Relaxed crystal structures

NbW2MoS8 (Pmm2), relaxed in vdW-DF3-opt2:
{"group": "Pmm2", "cell": {"a": 3.208, "b": 12.159, "c": 5.561}, "sites": [["Nb", "1a", 0, 0, 0], ["W", "1c", 0.5, 0, 0.4924], ["W", "1d", 0.5, 0.5, 0.1635], ["Mo", "1b", 0, 0.5, 0.6615], ["S", "2g", 0, 0.1283, 0.658], ["S", "2g", 0, 0.3722, 0.9962], ["S", "2h", 0.5, 0.131, 0.1673], ["S", "2h", 0.5, 0.372, 0.4952]]}

NbMoS4 (P-6m2), relaxed in vdW-DF3-opt2:
{"group": "P-6m2", "cell": {"a": 3.242, "c": 12.162}, "sites": [["Nb", "1c", "1/3", "2/3", 0], ["Mo", "1f", "2/3", "1/3", 0.5], ["S", "2i", "2/3", "1/3", 0.1312], ["S", "2h", "1/3", "2/3", 0.3733]]}

NbMoB4 (P6/mmm), relaxed in vdW-DF3-opt2:
{"group": "P6/mmm", "cell": {"a": 3.078, "c": 6.556}, "sites": [["Nb", "1a", 0, 0, 0], ["Mo", "1b", 0, 0, 0.5], ["B", "4h", "1/3", "2/3", 0.2526]]}

In3NbMoS4 (P3m1), relaxed in vdW-DF3-opt2:
{"group": "P3m1", "cell": {"a": 3.246, "c": 20.884}, "sites": [["Nb", "1b", "1/3", "2/3", 0], ["S", "1c", "2/3", "1/3", 0.0762], ["S", "1c", "2/3", "1/3", 0.9241], ["In", "1c", "2/3", "1/3", 0.2079], ["In", "1a", 0, 0, 0.3494], ["In", "1b", "1/3", "2/3", 0.4887], ["S", "1b", "1/3", "2/3", 0.6383], ["Mo", "1c", "2/3", "1/3", 0.7121], ["S", "1b", "1/3", "2/3", 0.7863]]}

Pb2NbMoS4 (P-6m2), relaxed in vdW-DF3-opt2:
{"group": "P-6m2", "cell": {"a": 3.318, "c": 18.139}, "sites": [["Nb", "1c", "1/3", "2/3", 0], ["Mo", "1f", "2/3", "1/3", 0.5], ["S", "2g", 0, 0, 0.0861], ["Pb", "2g", 0, 0, 0.2409], ["S", "2g", 0, 0, 0.4171]]}

In4NbMoS4 (P-6m2), relaxed in vdW-DF3-opt2:
{"group": "P-6m2", "cell": {"a": 3.26, "c": 23.649}, "sites": [["Nb", "1c", "1/3", "2/3", 0], ["S", "2g", 0, 0, 0.0668], ["In", "2g", 0, 0, 0.1823], ["In", "2i", "2/3", "1/3", 0.3075], ["S", "2i", "2/3", "1/3", 0.4346], ["Mo", "1b", 0, 0, 0.5]]}

In2NbMoS4 (P-6m2), relaxed in rev-vdW-DF2:
{"group": "P-6m2", "cell": {"a": 3.261, "c": 18.25}, "sites": [["Nb", "1c", "1/3", "2/3", 0], ["Mo", "1d", "1/3", "2/3", 0.5], ["S", "2g", 0, 0, 0.0872], ["In", "2g", 0, 0, 0.2373], ["S", "2g", 0, 0, 0.4161]]}

In3NbMo2S6 (P-62m), relaxed in vdW-DF3-opt2:
{"group": "P-62m", "cell": {"a": 5.602, "c": 9.118}, "sites": [["Nb", "1a", 0, 0, 0], ["Mo", "2c", "1/3", "2/3", 0], ["S", "6i", 0.3394, 0, 0.1708], ["In", "3g", 0.3365, 0, 0.5]]}

InMoS2 (P-6m2), relaxed in vdW-DF3-opt2:
{"group": "P-6m2", "cell": {"a": 3.181, "c": 9.201}, "sites": [["Mo", "1c", "1/3", "2/3", 0], ["S", "2g", 0, 0, 0.1714], ["In", "1b", 0, 0, 0.5]]}

In4NbMoS4 (Pm), relaxed in rev-vdW-DF2:
{"group": "Pm", "cell": {"a": 5.656, "b": 3.272, "c": 11.973, "beta": 99.22}, "sites": [["Nb", "1a", 0, 0, 0], ["Mo", "1b", 0.5021, 0.5, 0.0001], ["S", "1a", 0.3824, 0, 0.1303], ["S", "1a", 0.2945, 0, 0.8697], ["S", "1b", 0.8749, 0.5, 0.133], ["S", "1b", 0.7845, 0.5, 0.8671], ["In", "1a", 0.462, 0, 0.375], ["In", "1a", 0.2067, 0, 0.6257], ["In", "1b", 0.9607, 0.5, 0.376], ["In", "1b", 0.7063, 0.5, 0.6243]]}

Tl3NbMo2S6 (P-62m), relaxed in vdW-DF3-opt2:
{"group": "P-62m", "cell": {"a": 5.639, "c": 9.325}, "sites": [["Nb", "1a", 0, 0, 0], ["Mo", "2c", "1/3", "2/3", 0], ["S", "6i", 0.3395, 0, 0.1661], ["Tl", "3g", 0.334, 0, 0.5]]}

Tl4NbMoS4 (Pm), relaxed in rev-vdW-DF2:
{"group": "Pm", "cell": {"a": 5.724, "b": 3.313, "c": 12.315, "beta": 99.59}, "sites": [["Nb", "1a", 0, 0, 0], ["Mo", "1b", 0.502, 0.5, 0], ["S", "1a", 0.3835, 0, 0.1254], ["S", "1a", 0.2936, 0, 0.8745], ["S", "1b", 0.8755, 0.5, 0.1281], ["S", "1b", 0.7835, 0.5, 0.8719], ["Tl", "1a", 0.4634, 0, 0.3717], ["Tl", "1a", 0.2108, 0, 0.6289], ["Tl", "1b", 0.9634, 0.5, 0.3728], ["Tl", "1b", 0.7097, 0.5, 0.6267]]}

In2NbMoS4 (Pmm2), relaxed in rev-vdW-DF2:
{"group": "Pmm2", "cell": {"a": 3.26, "b": 9.004, "c": 5.629}, "sites": [["Nb", "1a", 0, 0, 0], ["Mo", "1c", 0.5, 0, 0.5012], ["S", "2g", 0, 0.1717, 0.3381], ["S", "2h", 0.5, 0.175, 0.8291], ["In", "1b", 0, 0.5, 0.3379], ["In", "1d", 0.5, 0.5, 0.8338]]}

In3Nb2MoS6 (P-62m), relaxed in rev-vdW-DF2:
{"group": "P-62m", "cell": {"a": 5.676, "c": 8.887}, "sites": [["Mo", "1a", 0, 0, 0], ["Nb", "2c", "1/3", "2/3", 0], ["S", "6i", 0.3278, 0, 0.1757], ["In", "3g", 0.3322, 0, 0.5]]}

In2NbMoS4 (Pmm2), relaxed in vdW-DF3-opt2:
{"group": "Pmm2", "cell": {"a": 3.256, "b": 8.99, "c": 5.608}, "sites": [["Nb", "1a", 0, 0, 0], ["Mo", "1c", 0.5, 0, 0.5012], ["S", "2g", 0, 0.172, 0.3382], ["S", "2h", 0.5, 0.1754, 0.8293], ["In", "1b", 0, 0.5, 0.3461], ["In", "1d", 0.5, 0.5, 0.8429]]}
